Relaxed structures from a DFT study of Ge on Al's site next to a vacancy of O in Al2O3 (R-3c)

They can include metastable forms and reference structures, such as a clean host or a free molecule. Learned potentials proposed many of the starting structures, and made any amorphous part.

A periodic cell (Al75GeO113, charge +1), relaxed in HSE06:
189
Lattice="4.7529 10.9763 -4.3267 7.1293 -9.6043 -4.3267 -11.8822 -1.372 -4.3267" pbc="T T T"
O -0.728 -1.487 -11.9
O 1.649 0.11 -11.899
O -0.919 1.369 -11.899
Al -0.003 0.004 -11.061
Al 0.005 -2.738 -10.573
Al -2.378 1.373 -10.579
Al 2.371 1.376 -10.577
O -1.617 -5.328 -9.717
O -3.821 -4.116 -9.743
O 0.927 -4.109 -9.731
O 3.11 -2.859 -9.733
O -1.648 -2.841 -9.735
O -4.031 -1.26 -9.734
O 0.729 -1.258 -9.736
O 5.482 -1.262 -9.736
O -1.457 0.004 -9.733
O 3.297 0.004 -9.735
O -4.032 1.259 -9.732
O 0.728 1.261 -9.731
O 5.477 1.261 -9.732
O -1.651 2.856 -9.731
O 3.103 2.857 -9.733
O -3.836 4.116 -9.729
O 0.922 4.117 -9.732
O -1.649 5.375 -9.731
Al -4.755 -5.475 -8.882
Al 0.025 -5.472 -8.872
Al -2.38 -1.362 -8.895
Al 2.379 -1.374 -8.903
Al 7.128 -1.368 -8.897
Al -4.754 2.743 -8.894
Al -0.003 2.744 -8.904
Al 4.753 2.746 -8.894
Al -2.378 6.858 -8.893
Al -4.773 -8.231 -8.461
Al -2.37 -4.098 -8.398
Al 2.389 -4.115 -8.409
Al -4.755 0.005 -8.413
Al -0.005 -0.003 -8.419
Al 4.754 -0.003 -8.414
Al 9.506 0.005 -8.415
Al -2.379 4.115 -8.414
Al 2.375 4.12 -8.42
Al -4.752 8.229 -8.408
O -0.923 -9.597 -7.578
O -3.111 -8.346 -7.58
O -5.473 -6.742 -7.571
O -0.733 -6.746 -7.578
O -3.291 -5.477 -7.569
O 1.461 -5.487 -7.57
O -5.481 -4.222 -7.573
O -0.722 -4.222 -7.562
O 4.047 -4.243 -7.578
O -3.109 -2.625 -7.57
O 1.653 -2.635 -7.572
O 6.408 -2.637 -7.573
O -5.684 -1.366 -7.57
O -0.923 -1.369 -7.57
O 3.835 -1.38 -7.575
O 8.584 -1.375 -7.579
O -3.109 -0.108 -7.572
O 1.645 -0.116 -7.574
O 6.4 -0.113 -7.571
O -5.499 1.484 -7.571
O -0.725 1.483 -7.566
O 4.019 1.487 -7.562
O 8.775 1.481 -7.571
O -3.304 2.743 -7.569
O 1.455 2.745 -7.566
O 6.2 2.745 -7.565
O -5.493 4 -7.564
O -0.724 4.003 -7.564
O 4.014 4.002 -7.553
O 8.771 4.001 -7.557
O -7.863 5.591 -7.571
O -3.103 5.597 -7.567
O 1.648 5.598 -7.564
O -5.676 6.857 -7.571
O -0.921 6.863 -7.569
O -3.105 8.12 -7.57
Al 2.367 1.364 -6.772
Al -7.124 -6.864 -6.733
Al -2.384 -6.863 -6.735
Al 2.384 -6.857 -6.723
Al 4.759 -2.76 -6.731
Al -4.757 -2.742 -6.728
Al 0.001 -2.741 -6.73
Al 9.507 -2.715 -6.725
Al -7.146 1.359 -6.732
Al -2.381 1.372 -6.735
Al 7.13 1.372 -6.732
Al -4.753 5.488 -6.727
Al -0.004 5.495 -6.742
Al 4.761 5.497 -6.74
Al -2.38 9.606 -6.731
Al -2.382 -1.372 -6.252
Al 2.383 -1.394 -6.266
Al 7.13 -1.371 -6.252
Al -4.765 2.74 -6.251
Al -0.004 2.739 -6.263
Al 2.375 6.884 -6.269
Al 2.373 -9.602 -6.247
Al -4.755 -5.489 -6.248
Al -0.001 -5.487 -6.24
Al 4.789 -5.529 -6.227
Al -7.136 -1.381 -6.244
Al 4.752 2.742 -6.246
Al -9.458 2.84 -6.154
Al -2.375 6.86 -6.249
Al 7.135 6.858 -6.249
O 3.099 -8.123 -5.405
O 0.917 -6.858 -5.404
O 5.669 -6.864 -5.371
O -1.649 -5.6 -5.405
O 3.11 -5.606 -5.408
O 7.903 -5.578 -5.386
O -8.778 -4.005 -5.407
O -4.027 -4.003 -5.407
O 0.731 -4.005 -5.405
O 5.491 -4.011 -5.412
O 3.304 -2.753 -5.412
O -6.211 -2.745 -5.408
O -1.454 -2.739 -5.408
O -8.78 -1.486 -5.408
O -4.032 -1.481 -5.41
O 0.735 -1.486 -5.411
O 5.488 -1.495 -5.411
O -6.42 0.117 -5.412
O -1.656 0.113 -5.408
O 3.122 0.095 -5.433
O -8.623 1.375 -5.443
O -3.84 1.373 -5.41
O 0.922 1.365 -5.39
O 5.664 1.371 -5.405
O -6.425 2.635 -5.417
O -1.644 2.631 -5.402
O 3.066 2.633 -5.359
O -4.031 4.222 -5.41
O 0.745 4.199 -5.375
O 5.461 4.226 -5.391
O -1.444 5.478 -5.406
O 3.313 5.524 -5.421
O 0.736 6.738 -5.404
O 5.485 6.749 -5.407
O 3.105 8.348 -5.412
O 0.918 9.603 -5.412
Al 4.755 -8.227 -4.565
Al -2.377 -4.113 -4.576
Al 2.383 -4.124 -4.569
Al -9.504 -0.004 -4.555
Al -4.763 -0.001 -4.567
Al -0.016 -0.028 -4.577
Al 4.78 -0.021 -4.571
Al -2.391 4.11 -4.572
Al 2.417 4.199 -4.638
Al 4.752 8.234 -4.567
Al 2.414 1.258 -4.172
Al 2.379 -6.864 -4.083
Al 0.006 -2.751 -4.088
Al 4.752 -2.754 -4.087
Al -4.757 -2.741 -4.088
Al -7.124 1.378 -4.079
Al -2.4 1.374 -4.093
Al -0.002 5.502 -4.096
Al 4.764 5.499 -4.088
O -0.922 -4.113 -3.251
O 4.023 -1.26 -3.251
O 1.455 0.004 -3.25
O 3.993 1.26 -3.25
O 1.65 -5.379 -3.243
O 3.833 -4.12 -3.244
O -3.106 -2.853 -3.247
O 1.651 -2.856 -3.245
O -5.486 -1.256 -3.248
O -0.726 -1.258 -3.247
O -3.301 0.001 -3.247
O -0.74 1.246 -3.244
O -5.48 1.266 -3.247
O -3.095 2.853 -3.244
O -0.894 4.105 -3.239
O 3.751 4.081 -3.248
O 1.652 5.326 -3.238
Ge 0.312 2.724 -2.682
Al -2.383 -1.367 -2.405
Al 2.378 -1.381 -2.395
Al -0.013 -0.016 -1.907
O 0.921 -1.375 -1.083
O -1.654 -0.114 -1.082
O 0.738 1.466 -1.09

A periodic cell (Al75GeO113, net moment 1 μB), relaxed in HSE06:
189
Lattice="4.7529 10.9763 -4.3267 7.1293 -9.6043 -4.3267 -11.8822 -1.372 -4.3267" pbc="T T T"
O -0.726 -1.486 -11.899
O 1.662 0.095 -11.877
O -0.921 1.373 -11.89
Al 0 0.009 -11.063
Al 0.002 -2.736 -10.573
Al -2.373 1.376 -10.578
Al 2.371 1.376 -10.575
O -1.616 -5.329 -9.716
O -3.822 -4.106 -9.734
O 0.924 -4.108 -9.73
O 3.102 -2.85 -9.74
O -1.647 -2.841 -9.733
O -4.027 -1.26 -9.737
O 0.727 -1.258 -9.732
O 5.482 -1.258 -9.738
O -1.456 0.003 -9.732
O 3.301 0.004 -9.734
O -4.027 1.258 -9.73
O 0.728 1.26 -9.727
O 5.482 1.261 -9.738
O -1.65 2.858 -9.726
O 3.106 2.856 -9.732
O -3.834 4.118 -9.728
O 0.924 4.118 -9.725
O -1.648 5.378 -9.728
Al -4.749 -5.469 -8.867
Al 0.022 -5.475 -8.874
Al -2.378 -1.362 -8.896
Al 2.377 -1.368 -8.898
Al 7.128 -1.365 -8.895
Al -4.751 2.743 -8.894
Al -0.001 2.744 -8.9
Al 4.755 2.744 -8.9
Al -2.376 6.86 -8.896
Al -4.759 -8.224 -8.492
Al -2.369 -4.098 -8.394
Al 2.374 -4.106 -8.408
Al -4.755 0.003 -8.415
Al -0.002 -0.001 -8.417
Al 4.755 -0.002 -8.416
Al 9.508 0.003 -8.416
Al -2.379 4.117 -8.414
Al 2.379 4.117 -8.416
Al -4.753 8.226 -8.41
O -0.917 -9.6 -7.577
O -3.104 -8.355 -7.562
O -5.471 -6.737 -7.556
O -0.734 -6.746 -7.576
O 1.454 -5.487 -7.57
O -5.482 -4.217 -7.569
O -0.72 -4.221 -7.56
O 3.999 -4.215 -7.574
O -3.106 -2.623 -7.568
O 1.645 -2.626 -7.571
O 6.404 -2.619 -7.575
O -5.673 -1.371 -7.572
O -0.922 -1.37 -7.571
O 3.833 -1.372 -7.573
O 8.587 -1.376 -7.576
O -3.11 -0.109 -7.576
O 1.649 -0.11 -7.572
O 6.404 -0.108 -7.574
O -5.492 1.485 -7.571
O -0.728 1.484 -7.571
O 4.028 1.483 -7.578
O 8.777 1.479 -7.57
O -3.302 2.744 -7.568
O 1.455 2.745 -7.57
O 6.208 2.744 -7.57
O -5.489 4.002 -7.566
O -0.726 4.003 -7.566
O 4.027 4.004 -7.569
O -7.864 5.593 -7.569
O -3.108 5.601 -7.573
O 1.646 5.595 -7.56
O -5.678 6.854 -7.571
O -0.92 6.866 -7.576
O -3.103 8.121 -7.572
O -3.284 -5.451 -7.532
O 8.76 3.999 -7.542
Al 2.379 1.372 -6.755
Al -7.119 -6.864 -6.735
Al -2.388 -6.863 -6.734
Al 2.386 -6.854 -6.723
Al 4.751 -2.758 -6.732
Al -4.755 -2.742 -6.726
Al 0.001 -2.739 -6.726
Al 9.504 -2.726 -6.721
Al -7.142 1.362 -6.731
Al -2.379 1.369 -6.735
Al 7.135 1.372 -6.731
Al -4.753 5.489 -6.727
Al -0.011 5.494 -6.738
Al 4.759 5.488 -6.733
Al -2.378 9.608 -6.731
Al -2.382 -1.376 -6.255
Al 2.381 -1.379 -6.257
Al 7.127 -1.37 -6.251
Al -4.761 2.743 -6.251
Al -0.006 2.739 -6.26
Al 4.767 2.74 -6.262
Al -2.381 6.868 -6.257
Al 2.377 6.865 -6.256
Al 2.378 -9.602 -6.249
Al -4.752 -5.49 -6.242
Al -0.002 -5.488 -6.24
Al 4.796 -5.521 -6.235
Al -7.132 -1.379 -6.249
Al 7.134 6.857 -6.25
Al -9.475 2.825 -6.148
O 3.1 -8.125 -5.403
O 0.92 -6.859 -5.408
O -1.646 -5.601 -5.398
O 3.107 -5.602 -5.409
O -8.776 -4.007 -5.408
O -4.029 -4 -5.399
O 0.731 -4.007 -5.403
O 5.489 -3.999 -5.407
O -6.21 -2.743 -5.409
O -1.456 -2.746 -5.408
O 3.299 -2.743 -5.406
O -8.773 -1.491 -5.406
O -4.031 -1.483 -5.409
O 0.732 -1.49 -5.411
O 5.483 -1.485 -5.411
O -6.413 0.115 -5.41
O -1.661 0.102 -5.425
O 3.113 0.108 -5.419
O -8.61 1.369 -5.435
O -3.842 1.37 -5.411
O 0.916 1.365 -5.405
O 5.674 1.37 -5.41
O -6.416 2.635 -5.41
O -1.649 2.631 -5.403
O 3.11 2.631 -5.427
O -4.034 4.228 -5.412
O 0.736 4.201 -5.375
O 5.474 4.225 -5.4
O -1.455 5.499 -5.436
O 3.303 5.497 -5.408
O 0.734 6.741 -5.4
O 5.481 6.744 -5.406
O 3.103 8.338 -5.406
O 0.919 9.6 -5.411
O 5.633 -6.846 -5.332
O 7.953 -5.531 -5.286
Al 4.757 -8.225 -4.559
Al -2.378 -4.116 -4.569
Al 2.385 -4.122 -4.57
Al -4.763 -0.004 -4.566
Al -0.016 -0.031 -4.576
Al 4.768 -0.011 -4.569
Al -2.391 4.135 -4.569
Al 2.415 4.132 -4.601
Al 4.752 8.229 -4.566
Al -9.504 -0.012 -4.549
Al 2.383 -6.861 -4.085
Al 0.005 -2.76 -4.083
Al -4.754 -2.742 -4.087
Al 4.753 -2.749 -4.089
Al 2.408 1.332 -4.133
Al -7.126 1.377 -4.081
Al -2.406 1.369 -4.098
Al -0.009 5.511 -4.097
Al 4.758 5.492 -4.085
O -0.77 1.163 -3.278
O 4.03 1.253 -3.253
O -0.993 4.209 -3.29
O 1.65 -5.379 -3.242
O -0.923 -4.124 -3.244
O 3.834 -4.119 -3.244
O -3.106 -2.859 -3.242
O 1.653 -2.86 -3.243
O -5.486 -1.259 -3.248
O -0.725 -1.291 -3.242
O 4.025 -1.262 -3.248
O -3.308 -0.007 -3.249
O 1.456 -0.001 -3.249
O -5.48 1.265 -3.246
O -3.103 2.851 -3.245
O 3.793 4.102 -3.237
O 1.643 5.319 -3.223
Ge 0.276 2.711 -2.739
Al -2.377 -1.373 -2.405
Al 2.377 -1.376 -2.4
Al -0.005 -0.014 -1.903
O 0.924 -1.386 -1.081
O -1.656 -0.121 -1.08
O 0.748 1.414 -1.031

A periodic cell (Al75GeO113, charge -1), relaxed in HSE06:
189
Lattice="4.7529 10.9763 -4.3267 7.1293 -9.6043 -4.3267 -11.8822 -1.372 -4.3267" pbc="T T T"
O -0.735 -1.488 -11.888
O 1.65 0.111 -11.9
O -0.916 1.373 -11.904
Al 0 -0.001 -11.056
Al 0.005 -2.744 -10.572
Al -2.373 1.372 -10.576
Al 2.375 1.372 -10.58
O -1.655 -5.379 -9.741
O -3.833 -4.107 -9.727
O 0.917 -4.122 -9.733
O -1.644 -2.857 -9.734
O 3.097 -2.859 -9.743
O -4.013 -1.259 -9.742
O 0.729 -1.262 -9.739
O 5.48 -1.258 -9.741
O -1.453 -0.002 -9.74
O 3.298 0.002 -9.744
O -4.015 1.263 -9.734
O 0.726 1.259 -9.745
O 5.479 1.263 -9.736
O -1.647 2.859 -9.739
O 3.103 2.856 -9.744
O -3.83 4.114 -9.733
O 0.92 4.112 -9.735
O -1.651 5.378 -9.729
Al -4.766 -5.467 -8.873
Al -0.006 -5.493 -8.896
Al -2.372 -1.37 -8.891
Al 2.377 -1.368 -8.893
Al 7.121 -1.368 -8.888
Al -4.744 2.738 -8.891
Al 0.004 2.737 -8.893
Al 4.749 2.745 -8.893
Al -2.38 6.862 -8.891
Al -4.752 -8.223 -8.421
Al -2.374 -4.121 -8.413
Al 2.372 -4.115 -8.412
Al -4.76 -0.018 -8.404
Al 0.008 0.003 -8.408
Al 4.74 0.008 -8.402
Al 9.503 0.004 -8.409
Al -2.373 4.119 -8.413
Al 2.375 4.101 -8.406
Al -4.765 8.229 -8.414
O -0.922 -9.606 -7.576
O -3.102 -8.345 -7.577
O -0.729 -6.757 -7.582
O -5.485 -6.749 -7.556
O -3.296 -5.481 -7.559
O 1.455 -5.493 -7.574
O -5.484 -4.237 -7.564
O -0.725 -4.236 -7.576
O 4.014 -4.226 -7.57
O -3.084 -2.642 -7.567
O 1.643 -2.641 -7.577
O 6.4 -2.628 -7.571
O -5.597 -1.427 -7.573
O -0.918 -1.373 -7.575
O 3.838 -1.402 -7.615
O 8.58 -1.361 -7.568
O -3.101 -0.116 -7.571
O 1.649 -0.117 -7.585
O 6.397 -0.108 -7.572
O -5.44 1.501 -7.563
O -0.752 1.488 -7.601
O 4.026 1.501 -7.582
O 8.778 1.489 -7.571
O 1.444 2.738 -7.581
O 6.216 2.748 -7.574
O -3.286 2.754 -7.568
O -5.48 4.006 -7.569
O -0.73 4.012 -7.572
O 4.044 4.028 -7.605
O 8.782 4.007 -7.572
O -7.853 5.595 -7.568
O -3.107 5.6 -7.572
O 1.648 5.593 -7.57
O -5.674 6.853 -7.56
O -0.927 6.86 -7.571
O -3.109 8.122 -7.576
O -7.572 -0.122 -7.524
Al -7.13 -6.859 -6.728
Al -2.377 -6.862 -6.73
Al 2.381 -6.856 -6.727
Al -4.727 -2.764 -6.728
Al 0 -2.749 -6.728
Al 4.749 -2.741 -6.731
Al 9.507 -2.725 -6.726
Al -7.085 1.388 -6.715
Al -2.375 1.368 -6.731
Al 7.129 1.375 -6.724
Al -4.753 5.488 -6.727
Al -0.005 5.493 -6.731
Al 4.755 5.493 -6.739
Al -2.376 9.604 -6.726
Al 2.379 1.364 -6.633
Al 0.001 -5.493 -6.251
Al -7.079 -1.365 -6.253
Al 2.379 -1.374 -6.263
Al -0.009 2.744 -6.264
Al -9.555 2.759 -6.267
Al 4.755 2.752 -6.262
Al 2.371 6.871 -6.256
Al 7.128 6.85 -6.251
Al 2.371 -9.597 -6.242
Al -4.756 -5.498 -6.243
Al 4.755 -5.486 -6.246
Al -2.372 -1.375 -6.247
Al 7.122 -1.366 -6.242
Al -4.735 2.747 -6.25
Al -2.382 6.864 -6.248
O 3.169 0.059 -5.525
O 0.838 1.351 -5.479
O 3.101 2.75 -5.507
O 3.11 -8.118 -5.403
O 0.925 -6.863 -5.414
O 5.68 -6.855 -5.408
O -1.65 -5.604 -5.416
O 3.106 -5.601 -5.407
O 7.843 -5.567 -5.353
O -8.779 -4.013 -5.407
O -4.025 -4.014 -5.405
O 0.725 -4.017 -5.409
O 5.476 -4 -5.404
O -1.461 -2.759 -5.418
O 3.292 -2.754 -5.413
O -6.201 -2.75 -5.399
O -8.775 -1.483 -5.428
O -4.011 -1.492 -5.39
O 0.717 -1.506 -5.42
O 5.48 -1.485 -5.407
O -6.369 0.116 -5.353
O -1.657 0.109 -5.409
O -8.594 1.362 -5.445
O -3.825 1.375 -5.402
O 5.691 1.38 -5.417
O -6.396 2.635 -5.412
O -1.656 2.642 -5.41
O -4.026 4.23 -5.407
O 0.717 4.235 -5.404
O 5.488 4.233 -5.408
O -1.462 5.494 -5.409
O 3.307 5.52 -5.416
O 5.483 6.746 -5.405
O 0.721 6.754 -5.413
O 3.092 8.341 -5.396
O 0.914 9.607 -5.405
Al 4.76 -8.226 -4.567
Al -2.375 -4.125 -4.569
Al 2.373 -4.118 -4.566
Al -9.502 -0.005 -4.576
Al 0.005 -0.013 -4.576
Al 4.71 0.025 -4.579
Al -2.38 4.122 -4.563
Al 2.384 4.167 -4.608
Al 4.744 8.221 -4.555
Al -4.731 0 -4.55
Al 2.38 -6.864 -4.087
Al -4.758 -2.745 -4.085
Al -0.009 -2.738 -4.082
Al 4.747 -2.729 -4.09
Al -7.116 1.36 -4.081
Al -2.362 1.377 -4.085
Al -0.005 5.494 -4.085
Al 4.76 5.485 -4.091
Ge 2.262 1.562 -3.74
O -0.812 -1.298 -3.256
O 3.813 4.098 -3.259
O 1.65 5.424 -3.263
O 1.654 -5.387 -3.244
O -0.926 -4.117 -3.249
O 3.834 -4.115 -3.243
O -3.121 -2.87 -3.238
O 1.643 -2.89 -3.239
O -5.475 -1.263 -3.232
O 4.02 -1.258 -3.247
O 1.301 -0.214 -3.202
O -3.302 0.009 -3.237
O -5.475 1.268 -3.229
O -0.72 1.266 -3.245
O -3.103 2.857 -3.242
O -0.945 4.145 -3.241
Al -2.405 -1.38 -2.401
Al 2.377 -1.402 -2.398
Al 0.04 2.791 -2.428
Al -0.022 -0.036 -1.919
O -1.658 -0.115 -1.074
O 0.74 1.477 -1.097
O 0.908 -1.396 -1.035

A periodic cell (Al75GeO113, charge -1), relaxed in HSE06:
189
Lattice="4.7529 10.9763 -4.3267 7.1293 -9.6043 -4.3267 -11.8822 -1.372 -4.3267" pbc="T T T"
O -0.729 -1.487 -11.89
O 1.653 0.1 -11.877
O -0.942 1.374 -11.865
Al -0.001 -0.003 -11.043
Al 0.002 -2.741 -10.572
Al -2.37 1.376 -10.556
Al 2.376 1.368 -10.571
O 3.304 -0.005 -9.755
O 5.491 1.253 -9.765
O 3.105 2.857 -9.751
O -1.637 -5.355 -9.717
O -3.829 -4.125 -9.732
O 0.919 -4.114 -9.734
O -1.647 -2.855 -9.732
O 3.101 -2.859 -9.742
O -4.009 -1.271 -9.74
O 0.729 -1.262 -9.73
O 5.491 -1.272 -9.74
O -1.451 -0.001 -9.723
O -4.009 1.258 -9.729
O 0.726 1.259 -9.736
O -1.641 2.863 -9.72
O -3.821 4.13 -9.733
O 0.924 4.119 -9.729
O -1.644 5.382 -9.727
Al -4.766 -5.488 -8.883
Al 0.012 -5.486 -8.884
Al -2.373 -1.369 -8.888
Al 2.382 -1.361 -8.89
Al 7.129 -1.4 -8.884
Al -4.733 2.742 -8.896
Al 0.017 2.743 -8.883
Al 4.759 2.736 -8.929
Al -2.376 6.869 -8.894
Al -4.756 -8.24 -8.375
Al -2.374 -4.111 -8.402
Al 2.37 -4.103 -8.413
Al -4.77 -0.02 -8.408
Al 0.013 0.006 -8.396
Al 4.763 -0.008 -8.423
Al 9.5 -0.013 -8.405
Al -2.367 4.121 -8.408
Al 2.399 4.094 -8.397
Al -4.75 8.232 -8.418
O 4.104 4.064 -7.684
O -0.93 -9.597 -7.586
O -3.106 -8.343 -7.557
O -0.733 -6.753 -7.587
O -5.484 -6.75 -7.557
O -3.297 -5.489 -7.57
O 1.45 -5.482 -7.574
O -5.478 -4.232 -7.569
O -0.724 -4.224 -7.567
O 4.006 -4.217 -7.569
O 6.415 -2.657 -7.568
O -3.094 -2.639 -7.565
O 1.64 -2.625 -7.571
O -5.624 -1.398 -7.563
O -0.92 -1.37 -7.567
O 3.841 -1.398 -7.623
O 8.59 -1.394 -7.571
O -3.106 -0.115 -7.571
O 1.646 -0.093 -7.568
O 6.414 -0.129 -7.577
O -5.461 1.497 -7.574
O -0.735 1.484 -7.562
O 4.074 1.483 -7.647
O 8.779 1.473 -7.562
O -3.289 2.75 -7.568
O 1.443 2.729 -7.578
O 6.255 2.742 -7.595
O -5.466 4.015 -7.572
O -0.722 4.012 -7.557
O 8.772 4.01 -7.56
O -7.856 5.598 -7.57
O -3.097 5.601 -7.566
O 1.664 5.584 -7.559
O -5.674 6.86 -7.568
O -0.912 6.854 -7.564
O -3.101 8.117 -7.573
Al -7.136 1.354 -6.775
Al 4.776 5.499 -6.753
Al -2.375 -6.859 -6.722
Al 2.362 -6.865 -6.733
Al -7.135 -6.85 -6.724
Al -4.75 -2.748 -6.731
Al 0 -2.734 -6.723
Al 4.751 -2.728 -6.732
Al 9.507 -2.748 -6.728
Al -2.381 1.368 -6.727
Al 7.145 1.352 -6.723
Al -4.746 5.493 -6.726
Al 0.013 5.488 -6.715
Al -2.38 9.603 -6.74
Al 2.458 1.387 -6.629
Al 2.378 -9.615 -6.252
Al -7.111 -1.348 -6.276
Al 2.376 -1.349 -6.259
Al -4.764 2.741 -6.254
Al -0.015 2.755 -6.256
Al 4.85 2.758 -6.331
Al 2.389 6.856 -6.251
Al 7.143 6.889 -6.251
Al -4.751 -5.49 -6.243
Al 0 -5.481 -6.248
Al 4.714 -5.456 -6.244
Al -2.382 -1.375 -6.249
Al 7.113 -1.376 -6.232
Al -9.508 2.812 -6.197
Al -2.369 6.854 -6.246
O 3.228 2.771 -5.724
O 3.139 0.077 -5.533
O -8.653 1.368 -5.466
O 3.106 -8.124 -5.41
O 0.935 -6.861 -5.436
O 5.621 -6.845 -5.371
O -1.652 -5.593 -5.426
O 3.091 -5.589 -5.404
O 7.847 -5.61 -5.385
O -8.774 -3.991 -5.402
O -4.022 -4.011 -5.403
O 0.729 -3.997 -5.405
O 5.473 -3.997 -5.402
O -6.208 -2.744 -5.408
O -1.458 -2.746 -5.408
O 3.292 -2.741 -5.42
O -8.787 -1.475 -5.406
O -4.02 -1.494 -5.397
O 0.718 -1.469 -5.396
O 5.469 -1.47 -5.406
O -6.402 0.123 -5.373
O -1.669 0.104 -5.409
O -3.849 1.364 -5.406
O 5.703 1.379 -5.427
O -6.418 2.632 -5.411
O -1.669 2.632 -5.4
O -4.034 4.227 -5.407
O 0.761 4.192 -5.366
O 5.526 4.252 -5.436
O -1.444 5.475 -5.404
O 3.341 5.512 -5.423
O 0.748 6.721 -5.393
O 5.498 6.768 -5.41
O 3.104 8.335 -5.401
O 0.913 9.582 -5.405
O 0.844 1.43 -5.331
Al 2.559 4.03 -4.693
Al -2.371 -4.123 -4.567
Al 2.382 -4.093 -4.564
Al -9.53 -0.009 -4.555
Al -4.769 -0.018 -4.562
Al 4.629 0.091 -4.569
Al -2.389 4.115 -4.56
Al 4.756 8.236 -4.563
Al 4.731 -8.245 -4.54
Al -0.035 -0.005 -4.536
Al 2.384 -6.844 -4.095
Al -4.754 -2.751 -4.088
Al 0.002 -2.74 -4.086
Al 4.753 -2.703 -4.094
Al -7.122 1.367 -4.099
Al -2.439 1.358 -4.089
Al 0.029 5.434 -4.067
Al 4.787 5.507 -4.097
Ge 1.699 2.005 -3.622
O 1.669 -5.35 -3.253
O -0.916 -4.11 -3.251
O 3.867 4.14 -3.252
O 3.84 -4.096 -3.243
O -3.108 -2.872 -3.238
O 1.653 -2.822 -3.245
O -5.491 -1.276 -3.249
O -0.741 -1.291 -3.23
O 4.008 -1.251 -3.249
O -3.336 -0.028 -3.243
O 1.38 0.086 -3.195
O -0.914 1.165 -3.166
O 4.162 1.235 -3.201
O -5.484 1.26 -3.243
O -3.136 2.861 -3.245
O -0.979 4.123 -3.223
O 1.66 5.292 -3.208
Al -2.392 -1.384 -2.398
Al 2.375 -1.309 -2.417
Al -0.178 2.693 -2.341
Al -0.046 -0.015 -1.883
O 0.915 -1.373 -1.075
O -1.681 -0.137 -1.045
O 0.652 1.428 -0.959
